Relaxed structures: amorphous SiO2/HfO2 with an oxide layer of 50% Nb and 50% Sr

Each slab has the added oxide between SiO2 below and HfO2 above. Learned potentials melted, quenched and relaxed it. DFT then relaxed only its middle, for up to 12 steps.

A slab (Hf24Nb4O110Si24Sr4), relaxed in r2SCAN:
166
Lattice="10.5 0 0 0 10.5 0 0 0 30" pbc="T T F"
O 2.996 5.014 5.309
O 5.246 6.572 5.649
O 5.366 3.873 5.709
Si 4.455 5.193 6.011
O 7.318 8.254 6.244
O 0.257 4.085 6.273
O 7.016 1.911 6.448
Si 1.819 4.564 6.376
O 10.146 8.079 6.598
Si 5.887 7.631 6.734
O 3.101 0.407 6.83
O 2.465 3.141 6.897
Si 5.922 2.995 6.969
O 1.563 6.036 7.04
O 4.772 8.794 6.987
Si 8.675 8.676 7.082
O 8.685 10.321 7.13
O 2.119 8.527 7.416
Si 8.118 1.306 7.482
Si 0.922 7.451 7.479
Si 3.167 1.871 7.578
O 9.255 2.443 7.593
Si 3.418 9.474 7.563
O 4.739 2.2 7.726
Si 10.026 3.853 7.726
O 4.248 5.209 7.669
O 6.521 4.073 8.06
O 9.201 5.213 8.127
O 6.17 6.789 8.107
O 8.483 7.932 8.507
Si 5.619 5.339 8.58
O 7.323 1.287 8.897
O 0.644 3.569 8.88
O 2.486 1.594 9.033
Si 9.276 6.598 9.026
O 0.328 7.123 8.972
O 3.622 9.763 9.165
Si 1.912 3.051 9.75
O 2.906 4.159 10.206
O 5.541 5.042 10.16
Si 7.699 1.359 10.46
O 1.184 10.458 10.472
O 9.339 1.276 10.588
O 8.971 6.453 10.622
Si 2.806 10.144 10.552
O 7.166 2.858 10.826
O 1.147 2.511 11.082
O 3.754 0.783 11.199
Si 0.321 1.142 11.168
Si 6.025 3.887 11.274
O 7.149 0.199 11.393
Sr 6.779 8.318 11.539
O 2.789 8.971 11.7
O 4.846 3.01 12.024
O 0.638 7.519 11.965
Si 9.665 6.808 12.14
O 6.608 4.899 12.354
Si 4.176 1.59 12.516
Sr 2.593 4.794 12.548
O 0.293 0.971 12.794
Si 1.809 8.264 12.821
O 10.061 5.412 12.889
O 8.637 7.774 12.859
O 2.825 2.006 13.313
O 5.089 0.677 13.479
O 2.753 7.165 13.527
O 5.777 7.434 13.536
Sr 8.243 0.853 13.595
O 8.765 3.084 13.573
Si 1.279 1.876 13.786
O 0.859 3.431 13.806
Si 9.829 4.166 13.946
Nb 6.181 5.699 14.019
O 1.182 9.188 14.02
O 4.313 5.291 14.309
O 7.791 5.531 14.747
Si 5.16 0.129 15.059
Nb 4.037 7.233 15.135
O 1.108 1.073 15.165
O 4.406 9.166 15.198
O 6.764 0.109 15.327
Si 0.612 10.017 15.328
O 9.999 4.654 15.51
O 9.486 9.956 15.454
O 4.473 1.222 15.998
Sr 8.572 7.378 16.017
O 5.602 6.591 16.094
O 2.863 6.683 16.365
O 8.544 2.276 16.51
O 1.205 9.487 16.735
O 5.575 3.805 16.89
Hf 8.075 0.263 17.018
Nb 9.039 3.973 17.048
O 0.469 7.015 17.12
O 7.836 5.343 17.321
O 7.192 8.982 17.405
Hf 4.991 2.089 17.704
Hf 5.741 5.473 17.92
Hf 1.8 5.694 17.922
O 0.331 4.189 17.977
O 6.638 0.931 18.223
Nb 0.497 8.586 18.276
O 3.724 5.221 18.39
O 9.619 10.472 18.395
O 4.224 0.144 18.614
O 3.292 2.518 18.66
O 4.901 7.561 18.728
O 9.322 7.841 18.681
Hf 5.811 9.377 18.795
O 8.698 3.536 18.998
O 1.86 7.358 19.147
O 5.754 3.733 19.496
O 1.38 9.854 19.624
O 7.028 5.965 19.761
Hf 0.101 3.703 20.029
O 1.779 4.785 19.957
Hf 3.006 0.664 20.092
Hf 3.648 3.891 20.143
O 1.219 1.89 20.196
Hf 3.567 7.401 20.231
Hf 10.182 0.419 20.263
O 6.916 8.879 20.301
Hf 7.509 4.154 20.437
Hf 8.276 7.526 20.363
O 9.399 5.355 20.81
O 4.036 9.24 20.78
O 4.169 2.078 20.947
O 9.35 2.198 20.893
O 4.319 5.694 20.913
O 9.612 9.1 20.913
O 2.91 0.393 22.497
O 8.161 0.393 22.486
O 2.911 3.871 22.495
O 8.162 3.87 22.487
O 2.923 7.381 22.492
O 8.175 7.381 22.482
O 0.191 0.383 22.692
O 5.439 0.383 22.691
O 0.191 3.877 22.693
O 5.44 3.877 22.691
O 0.202 7.38 22.683
O 5.45 7.381 22.68
Hf 4.323 2.131 22.983
Hf 9.574 2.129 22.976
Hf 4.335 5.629 22.974
Hf 9.587 5.628 22.969
Hf 4.334 9.131 22.975
Hf 9.587 9.13 22.967
Hf 1.665 0.381 24.083
Hf 6.918 0.382 24.075
Hf 1.666 3.876 24.082
Hf 6.918 3.876 24.075
Hf 1.672 7.379 24.076
Hf 6.924 7.379 24.067
O 2.969 5.629 24.446
O 8.219 5.628 24.438
O 2.968 9.132 24.448
O 8.22 9.133 24.436
O 0.517 2.129 24.506
O 2.961 2.132 24.464
O 5.77 2.131 24.504
O 8.211 2.131 24.455
O 0.528 5.633 24.5
O 5.779 5.634 24.496
O 0.527 9.127 24.499
O 5.78 9.128 24.497

A slab (Hf24Nb4O110Si24Sr4), relaxed in r2SCAN:
166
Lattice="10.5 0 0 0 10.5 0 0 0 29" pbc="T T F"
O 10.183 8.895 5.029
O 0.717 1.18 5.252
O 9.416 6.224 5.3
O 10.373 3.712 5.377
O 7.665 4.291 5.649
O 4.187 0.811 5.746
Si 0.645 10.102 5.724
O 5.076 3.48 5.792
Si 9.2 7.764 5.795
O 7.568 8.087 5.848
O 2.51 2.918 5.928
O 2.205 9.547 5.879
Si 9.216 4.729 5.953
Si 0.905 2.618 6.054
O 4.89 8.663 6.202
Si 3.995 2.358 6.32
Si 6.223 4.49 6.397
O 5.842 6.102 6.359
Si 3.746 9.859 6.42
Si 6.169 7.696 6.657
O 10.27 10.38 7.057
O 9.73 7.758 7.329
O 9.373 4.705 7.583
O 0.59 2.769 7.674
O 4.166 2.169 7.941
O 6.368 3.982 7.925
O 3.679 10.112 8.04
Si 9.988 9.17 8.071
O 6.127 0.39 8.222
O 6.428 7.874 8.281
Si 10.389 3.931 8.596
Si 4.596 0.791 8.703
O 0.977 9.071 8.691
O 8.571 9.499 8.748
O 1.092 4.964 8.863
Si 7.431 0.112 9.247
Si 5.832 4.242 9.434
O 5.565 5.805 9.427
O 2.703 7.064 9.411
O 8.187 1.545 9.457
Si 6.233 7.21 9.728
Si 1.638 8.227 9.892
O 9.742 3.504 9.966
Si 1.675 5.899 10.002
O 4.427 0.872 10.245
O 4.469 3.741 10.193
Si 8.351 2.822 10.426
O 7.063 3.777 10.389
O 0.633 7.069 10.541
O 7.593 6.978 10.601
O 5.177 7.937 10.737
O 7.116 10.171 10.804
O 2.147 9.24 11.04
O 2.278 4.925 11.119
Sr 2.52 1.504 11.291
Si 3.757 4.366 11.541
O 8.661 2.598 11.982
O 4.58 5.626 12.1
Si 7.806 7.059 12.228
Si 4.895 7.213 12.17
Si 7.446 9.945 12.374
O 8.348 8.586 12.545
Si 2.455 9.019 12.64
O 0.464 1.157 12.74
O 3.537 3.26 12.652
O 3.651 7.96 12.866
O 8.707 6.032 13.002
O 6.308 7.134 12.951
Si 9.484 1.683 13.056
O 8.413 0.478 13.172
O 2.889 10.494 13.192
O 6.156 9.957 13.356
O 1.126 8.76 13.525
O 9.528 2.759 14.303
Sr 7.52 4.276 14.284
Nb 1.367 0.173 14.54
O 6.471 2.052 14.885
O 2.741 6.243 14.926
Sr 9.433 7.939 14.87
Sr 3.33 3.773 15.013
Nb 6.38 0.279 15.121
O 10.167 0.479 15.19
O 1.826 1.814 15.291
O 7.498 6.442 15.599
Nb 10.376 2.449 16.035
O 1.861 9.44 15.964
O 7.87 9.947 15.993
O 5.282 4.959 16.061
Nb 2.859 7.519 16.127
O 4.891 7.553 16.076
O 4.885 10.42 16.118
Si 6.03 6.41 16.23
O 0.951 3.998 16.262
O 8.996 3.411 16.855
O 1.238 6.996 16.974
O 10.417 1.217 17.656
O 3.128 3.699 17.813
O 3.327 6.223 17.819
O 10.035 9.005 17.826
O 6.586 0.892 17.943
Hf 1.449 5.096 17.922
O 6.459 6.209 17.887
O 3.161 8.829 17.933
O 3.019 0.853 18.013
O 6.509 3.634 18.041
O 6.503 8.868 18.003
O 9.944 5.783 18.119
Hf 1.391 9.984 18.103
Hf 8.175 9.961 18.074
Hf 8.186 4.784 18.245
Hf 4.824 10.106 18.191
Hf 4.813 4.709 18.272
O 1.104 3.385 19.257
Hf 2.958 2.264 19.383
Hf 10.113 7.45 19.353
Hf 10.088 2.097 19.509
Hf 6.548 2.171 19.451
Hf 3.116 7.474 19.504
Hf 6.539 7.505 19.521
O 8.464 3.318 19.586
O 8.358 8.503 19.605
O 1.321 8.602 19.617
O 4.735 3.27 19.728
O 8.403 0.743 19.792
O 1.43 6.069 19.825
O 4.802 8.599 19.785
O 1.25 0.789 19.886
O 4.859 0.797 19.885
O 4.81 6.016 19.907
O 8.14 6.004 19.911
O 3.063 1.923 21.56
O 6.562 1.92 21.56
O 10.069 1.925 21.561
O 3.062 7.172 21.558
O 6.566 7.169 21.556
O 10.073 7.175 21.559
O 3.06 4.645 21.756
O 6.562 4.642 21.753
O 10.063 4.645 21.753
O 3.064 9.895 21.759
O 6.563 9.892 21.754
O 10.065 9.895 21.758
Hf 1.314 0.51 22.046
Hf 4.813 0.509 22.045
Hf 8.313 0.507 22.045
Hf 1.312 5.762 22.042
Hf 4.811 5.757 22.038
Hf 8.312 5.757 22.041
Hf 3.059 3.172 23.145
Hf 6.56 3.171 23.145
Hf 10.063 3.174 23.145
Hf 3.064 8.421 23.145
Hf 6.563 8.419 23.143
Hf 10.066 8.423 23.147
O 1.313 1.88 23.518
O 4.811 1.875 23.518
O 8.309 1.876 23.516
O 1.313 7.128 23.519
O 4.814 7.124 23.512
O 8.314 7.126 23.512
O 1.309 4.323 23.572
O 4.811 4.317 23.566
O 8.311 4.318 23.567
O 1.315 9.571 23.575
O 4.815 9.565 23.57
O 8.311 9.567 23.571

A slab (Hf24Nb4O110Si24Sr4), relaxed in r2SCAN:
166
Lattice="10.5 0 0 0 10.5 0 0 0 29" pbc="T T F"
O 1.71 0.561 5.01
O 2.025 3.406 5.137
O 8.828 3.955 5.448
O 2.77 6.049 5.399
O 9.518 6.581 5.389
O 4.935 7.755 5.512
O 2.35 8.626 5.517
O 10.242 9.147 5.483
Si 1.447 2 5.73
O 10.325 1.927 5.853
Si 1.227 9.735 5.853
O 7.623 1.511 5.958
Si 3.375 7.465 5.968
Si 2.111 4.739 6.113
O 7.717 8.217 6.064
Si 8.882 2.516 6.225
Si 9.522 5.212 6.232
Si 9.323 7.994 6.172
Si 6.15 8.318 6.484
O 0.576 4.932 6.612
O 5.924 9.937 6.576
Si 6.875 0.625 7.124
O 2.175 1.933 7.188
O 3.033 4.495 7.409
O 1.116 10.161 7.442
O 8.635 5.38 7.599
O 3.365 7.484 7.593
O 9.944 7.774 7.678
O 8.842 2.826 7.823
O 5.944 7.46 7.864
O 8.086 10.448 7.969
O 5.98 1.523 8.116
Si 1.67 0.915 8.34
Si 8.258 4.146 8.575
Si 4.543 7.228 8.682
O 6.67 3.954 8.798
Si 3.365 4.408 8.962
O 3.052 0.595 9.149
Si 5.808 2.652 9.241
O 4.287 3.148 9.325
O 4.297 5.73 9.293
Si 10.35 7.937 9.266
O 0.733 1.763 9.383
O 1.438 7.673 9.644
O 9.857 9.431 9.633
Si 8.41 10.148 9.551
O 1.96 4.126 9.719
O 4.03 8.309 9.792
O 8.973 4.286 9.981
O 7.277 9.172 10.228
O 8.486 1 10.399
O 9.662 6.957 10.379
Si 1.321 2.853 10.489
Si 2.571 8.383 10.554
O 6.204 2.109 10.684
Si 2.931 0.567 10.769
O 6.249 6.833 10.889
O 1.885 9.822 10.915
O 2.399 1.974 11.347
Si 9.24 3.951 11.52
Si 6.909 8.196 11.47
O 4.229 0.052 11.565
Si 7.478 1.583 11.563
O 0.274 3.417 11.581
O 3.334 5.307 11.726
Nb 5.074 5.593 11.928
Si 9.504 6.867 12.008
O 3.193 8.057 12.078
O 8.288 2.863 12.169
O 9.017 5.315 12.369
O 8.226 7.84 12.375
Si 4.258 9.254 12.546
O 5.82 4.061 12.63
O 5.798 8.76 12.55
O 7.137 0.593 12.71
O 0.176 7.047 13.072
O 5.011 6.255 13.67
Sr 2.409 6.123 13.862
O 3.821 9.738 14.01
O 3.519 3.938 14.5
Hf 5.365 4.352 14.618
Sr 6.44 0.051 14.759
Sr 9.535 5.907 15.069
O 7.636 4.412 15.412
O 5.888 2.504 15.459
O 2.343 7.878 15.569
Nb 2.921 9.544 15.776
Sr 2.17 2.761 15.905
O 1.525 0.234 16.106
O 0.998 4.996 16.079
O 8.183 1.145 16.252
O 4.597 10.407 16.308
O 4.929 5.436 16.378
Nb 7.423 2.852 16.494
O 9.028 3.629 17.663
O 6.5 4.08 17.938
O 3.053 4.161 17.871
O 9.863 6.41 17.94
O 9.974 9.338 17.889
O 2.938 9.357 17.884
O 6.451 1.551 18.037
Hf 1.359 5.478 17.951
O 3.068 6.649 18.012
O 6.571 9.497 17.957
O 10.073 1.331 18.116
O 2.96 1.455 18.059
O 6.502 6.603 18.146
Nb 4.688 5.429 18.17
Hf 1.192 0.119 18.299
Hf 8.32 0.119 18.255
Hf 4.791 0.16 18.277
Hf 8.126 5.354 18.482
O 1.007 3.935 19.245
Hf 2.916 2.828 19.497
Hf 9.854 2.77 19.484
Hf 2.975 8.03 19.528
Hf 9.992 7.988 19.46
Hf 6.501 8.108 19.517
Hf 6.405 2.826 19.613
O 4.71 4.03 19.662
O 4.719 9.21 19.707
O 1.222 9.198 19.755
O 8.286 9.182 19.758
O 8.184 1.409 19.923
O 1.228 6.681 19.865
O 4.709 6.692 19.928
O 1.251 1.476 19.991
O 4.712 1.492 19.978
O 8.164 4.017 19.985
O 8.265 6.707 20.01
O 2.962 2.59 21.642
O 6.462 2.597 21.647
O 9.955 2.594 21.636
O 2.97 7.838 21.637
O 6.477 7.845 21.641
O 9.96 7.84 21.632
O 2.969 0.063 21.829
O 6.467 0.067 21.836
O 9.963 0.066 21.826
O 2.967 5.311 21.837
O 6.466 5.318 21.844
O 9.965 5.311 21.833
Hf 1.214 1.178 22.115
Hf 4.717 1.181 22.127
Hf 8.214 1.185 22.121
Hf 1.216 6.424 22.119
Hf 4.717 6.429 22.126
Hf 8.219 6.433 22.123
Hf 2.962 3.84 23.229
Hf 6.464 3.847 23.233
Hf 9.962 3.841 23.225
Hf 2.968 9.092 23.219
Hf 6.472 9.095 23.225
Hf 9.967 9.094 23.215
O 1.207 2.544 23.59
O 4.71 2.547 23.603
O 8.215 2.552 23.599
O 1.216 7.797 23.585
O 4.722 7.798 23.596
O 8.226 7.801 23.598
O 1.218 10.238 23.64
O 4.717 10.238 23.649
O 8.22 10.245 23.647
O 1.214 4.988 23.653
O 4.711 4.99 23.657
O 8.216 4.995 23.654

A slab (Hf24Nb4O110Si24Sr4), relaxed in r2SCAN:
166
Lattice="10.5 0 0 0 10.5 0 0 0 30" pbc="T T F"
O 8.546 9.016 5.393
O 9.991 1.163 5.59
O 8.214 6.169 5.622
O 1.482 3.083 6.018
O 9.409 3.753 6.035
Si 9.007 10.452 6.144
O 6.736 4.058 6.218
Si 7.879 7.685 6.156
O 2.165 5.665 6.302
O 6.249 7.796 6.311
O 7.59 0.715 6.361
Si 10.462 2.546 6.379
Si 8.198 4.75 6.465
O 4.088 3.887 6.639
O 3.49 7.952 6.605
Si 2.477 4.132 6.786
O 5.176 10.099 6.827
Si 4.969 8.501 7.049
Si 2.273 7.023 7.2
O 0.841 7.789 7.249
Si 5.566 3.624 7.267
Si 6.334 0.602 7.379
O 9.816 9.944 7.469
O 5.664 2.043 7.58
O 8.616 7.689 7.594
O 10.492 2.224 7.961
Si 10.016 8.405 7.97
O 8.33 4.993 8.082
O 2.137 4.033 8.371
O 4.992 8.235 8.638
O 6.987 0.029 8.744
O 5.89 4.426 8.666
O 2.608 6.528 8.725
Si 7.31 4.896 9.346
Si 0.536 1.947 9.533
Si 2.028 5.218 9.476
O 10.139 8.41 9.579
O 6.786 6.394 9.735
O 0.57 0.337 9.812
Si 5.766 7.601 9.943
O 0.468 5.262 9.985
O 1.959 2.361 10.31
Si 7.11 10.245 10.317
O 9.92 2.641 10.457
Si 10.109 9.739 10.482
O 8.008 4.29 10.621
O 6.746 8.716 10.577
O 2.941 4.775 10.729
O 8.672 10.46 10.724
O 4.611 7.287 11.039
O 6.138 0.619 11.27
Nb 9.832 4.401 11.311
Si 2.384 3.44 11.492
O 2.447 8.614 11.938
O 10.482 9.335 12.018
O 1.006 3.868 12.235
O 9.505 6.139 12.245
Si 3.919 8.012 12.294
O 3.534 2.978 12.53
Si 5.835 0.017 12.783
O 4.811 9.262 12.773
O 9.051 3.469 12.983
Si 1.258 8.944 12.986
Sr 9.469 0.823 13.308
O 7.276 10.077 13.342
O 3.635 6.962 13.494
O 5.091 1.199 13.598
Si 9.777 6.783 13.685
O 0.871 7.399 13.678
Si 4.33 2.589 13.887
O 1.401 10.084 14.056
Si 9.522 3.888 14.441
O 5.468 3.616 14.499
O 8.777 7.783 14.453
O 9.851 5.46 14.699
Si 2.538 6.665 14.67
O 2.371 5.084 14.812
O 0.258 2.936 14.893
O 3.321 2.384 15.139
Nb 7.429 9.295 15.34
O 8.635 0.182 15.501
O 8.381 3.435 15.507
O 5.705 9.711 15.505
O 2.518 7.746 15.8
Nb 1.792 3.399 15.965
Sr 3.236 10.12 15.963
Nb 6.557 3.49 16.083
Sr 9.114 6.567 16.893
O 1.518 1.865 17.014
O 6.533 1.93 16.968
O 6.69 5.028 17.028
O 7.535 8.431 17.026
O 1.236 4.707 17.094
Sr 9.371 1.56 17.244
O 0.175 6.907 18.744
O 8.076 0.07 18.832
O 2.77 10.221 18.777
O 0.255 10.328 18.786
O 5.548 10.292 18.812
O 0.197 3.224 18.93
O 2.726 3.344 18.941
O 8.026 3.256 18.857
O 5.475 3.36 18.915
O 5.528 6.84 18.871
O 8.019 6.684 18.962
O 2.658 6.836 18.981
Hf 6.693 8.556 19.068
Hf 1.47 1.58 19.22
Hf 6.607 1.58 19.213
Hf 1.434 5.059 19.187
Hf 6.624 5.074 19.247
Hf 1.428 8.567 19.277
Hf 4.075 3.342 20.43
Hf 9.307 3.302 20.438
Hf 4.098 6.838 20.403
Hf 9.35 6.823 20.441
Hf 4.111 10.286 20.366
Hf 9.328 10.343 20.404
O 5.176 1.544 20.646
O 10.454 5.101 20.59
O 5.211 8.577 20.61
O 10.463 1.524 20.671
O 5.189 5.102 20.695
O 7.923 8.607 20.744
O 10.477 8.579 20.674
O 2.683 1.522 20.837
O 7.899 1.595 20.885
O 7.92 5.016 20.881
O 2.67 5.052 20.867
O 2.67 8.614 20.872
O 3.813 3.317 22.538
O 9.064 3.318 22.545
O 3.815 6.816 22.536
O 9.066 6.814 22.543
O 3.815 10.313 22.536
O 9.067 10.316 22.545
O 1.286 3.32 22.733
O 6.538 3.322 22.736
O 1.288 6.819 22.735
O 6.54 6.822 22.738
O 1.287 10.321 22.736
O 6.539 10.322 22.735
Hf 2.401 1.571 23.02
Hf 7.653 1.571 23.027
Hf 2.402 5.07 23.021
Hf 7.654 5.071 23.029
Hf 2.403 8.57 23.021
Hf 7.655 8.571 23.029
Hf 5.066 3.32 24.122
Hf 10.319 3.319 24.127
Hf 5.066 6.82 24.123
Hf 10.319 6.819 24.127
Hf 5.066 10.319 24.121
Hf 10.319 10.32 24.128
O 0.965 1.571 24.549
O 3.771 1.568 24.491
O 6.213 1.57 24.549
O 9.023 1.571 24.5
O 0.966 5.069 24.547
O 3.773 5.071 24.492
O 6.213 5.07 24.55
O 9.024 5.072 24.503
O 0.965 8.571 24.548
O 3.773 8.568 24.494
O 6.213 8.572 24.549
O 9.025 8.567 24.502

A slab (Hf24Nb4O110Si24Sr4), relaxed in r2SCAN:
166
Lattice="10.5 0 0 0 10.5 0 0 0 30" pbc="T T F"
O 1.194 2.421 5.412
O 9.444 0.815 5.772
O 3.773 2.955 5.837
O 1.853 4.984 5.795
O 1.628 7.661 5.89
O 5.391 8.342 6.046
Si 2.246 3.444 6.13
O 3.962 6.274 6.116
O 7.312 9.922 6.071
O 5.031 0.62 6.186
Si 0.433 1.247 6.234
O 1.341 10.381 6.191
O 9.752 8.802 6.361
Si 2.404 6.354 6.485
O 6.418 5.698 6.617
Si 0.856 8.887 6.628
Si 8.786 10.09 6.623
Si 4.861 2.137 6.744
Si 5.823 9.786 6.66
O 6.269 3.005 6.756
Si 5.295 6.881 6.76
Si 6.443 4.4 7.609
O 0.125 1.775 7.737
O 2.088 3.343 7.729
O 2.34 6.485 8.114
O 1.108 8.76 8.226
O 8.699 10.322 8.239
O 4.353 1.982 8.296
O 5.719 9.681 8.288
O 5.27 7.155 8.362
O 5.158 4.375 8.605
O 7.704 4.504 8.64
Si 0.986 2.712 8.717
Si 1.553 7.498 9.127
Si 5.941 8.342 9.217
O 0.16 6.662 9.32
Si 4.291 3.256 9.364
O 0.121 3.906 9.365
O 7.561 8.318 9.486
Si 8.566 9.613 9.684
O 1.695 1.779 9.884
O 2.988 4.145 9.887
Si 10.364 5.318 10.105
Si 7.597 4.679 10.265
O 2.29 7.647 10.537
O 9.995 9.312 10.462
O 5.228 8.509 10.638
O 8.905 5.455 10.738
O 8.142 0.199 10.848
O 4.938 2.878 10.819
O 6.174 5.283 10.759
O 7.466 3.394 11.338
Si 2.305 4.431 11.307
O 0.857 5.159 11.362
Si 1.642 1.515 11.527
Si 5.895 3.903 11.668
Si 9.555 10.37 11.715
O 0.06 1.216 11.779
O 2.127 3.021 12.087
Si 2.505 7.184 12.078
O 3.073 5.608 12.157
Si 5.252 8.368 12.246
O 2.595 0.446 12.291
O 3.703 8.056 12.695
O 6.158 7.165 12.766
O 5.363 9.849 12.959
O 5.427 4.291 13.128
O 1.262 7.504 13.055
O 9.392 9.777 13.133
Sr 9.222 3.502 13.637
Nb 3.804 10.498 13.89
O 4.037 1.694 14.261
Sr 3.019 3.994 14.294
Nb 6.053 5.94 14.349
O 0.85 3.084 14.637
O 7.678 5.309 14.554
Si 1.492 7.847 14.647
O 7.869 1.991 14.771
O 2.436 9.248 14.824
Sr 8.391 9.832 15.184
O 2.122 6.525 15.302
O 6.026 7.666 15.273
O 4.673 5.352 15.544
O 0.267 8.427 15.538
O 4.919 10.162 15.675
O 10.302 0.521 16.34
Si 7.996 2.358 16.329
O 2.336 0.893 16.429
Hf 0.878 2.48 16.476
Nb 1.203 9.912 16.591
O 9.45 2.999 16.688
Nb 5.481 8.719 16.741
Sr 4.833 2.111 16.793
O 2.548 3.852 16.757
O 7.574 0.899 17.045
O 7.008 3.462 17.014
Hf 3.131 5.886 17.017
O 3.988 7.752 17.201
O 7.398 8.389 17.242
O 1.069 9.325 18.339
O 4.264 5.071 18.446
O 0.942 2.616 18.584
O 1.639 5.662 18.554
O 5.69 9.557 18.606
O 3.58 2.118 18.782
O 6.865 5.776 18.866
Hf 7.37 0.469 19.034
O 6.145 2.15 18.972
Hf 7.559 3.806 19.038
Hf 2.648 3.785 19.08
Hf 7.728 7.604 19.06
O 9.591 7.157 19.361
O 8.648 1.938 19.506
O 8.677 9.516 19.624
O 9.385 4.351 19.808
Hf 0.347 5.799 20.126
Hf 5.148 5.655 20.242
O 4.039 7.327 20.25
Hf 0.12 9.17 20.157
Hf 10.422 2.403 20.251
Hf 4.757 1.954 20.424
Hf 4.811 9.131 20.444
O 3.731 0.241 20.628
O 0.686 0.522 20.657
O 3.952 3.937 20.655
O 6.571 7.633 20.723
O 6.357 0.39 20.81
O 1.29 3.974 20.753
O 6.565 4.039 20.769
O 1.165 7.557 20.811
O 0.042 2.239 22.422
O 5.292 2.238 22.424
O 0.04 5.741 22.421
O 5.29 5.741 22.422
O 0.041 9.242 22.42
O 5.29 9.239 22.421
O 2.57 2.232 22.618
O 7.819 2.234 22.619
O 2.569 5.731 22.618
O 7.819 5.731 22.62
O 2.569 9.232 22.618
O 7.819 9.232 22.617
Hf 1.456 0.482 22.907
Hf 6.706 0.482 22.906
Hf 1.456 3.982 22.906
Hf 6.706 3.984 22.907
Hf 1.457 7.482 22.904
Hf 6.706 7.482 22.906
Hf 4.042 2.231 24.008
Hf 9.293 2.233 24.008
Hf 4.041 5.732 24.007
Hf 9.293 5.732 24.006
Hf 4.042 9.231 24.006
Hf 9.292 9.232 24.007
O 0.088 0.487 24.38
O 2.897 0.481 24.432
O 5.338 0.484 24.378
O 8.147 0.482 24.431
O 0.088 3.988 24.376
O 2.896 3.981 24.433
O 5.337 3.986 24.379
O 8.147 3.982 24.435
O 0.088 7.487 24.377
O 2.897 7.481 24.43
O 5.337 7.487 24.379
O 8.148 7.482 24.432
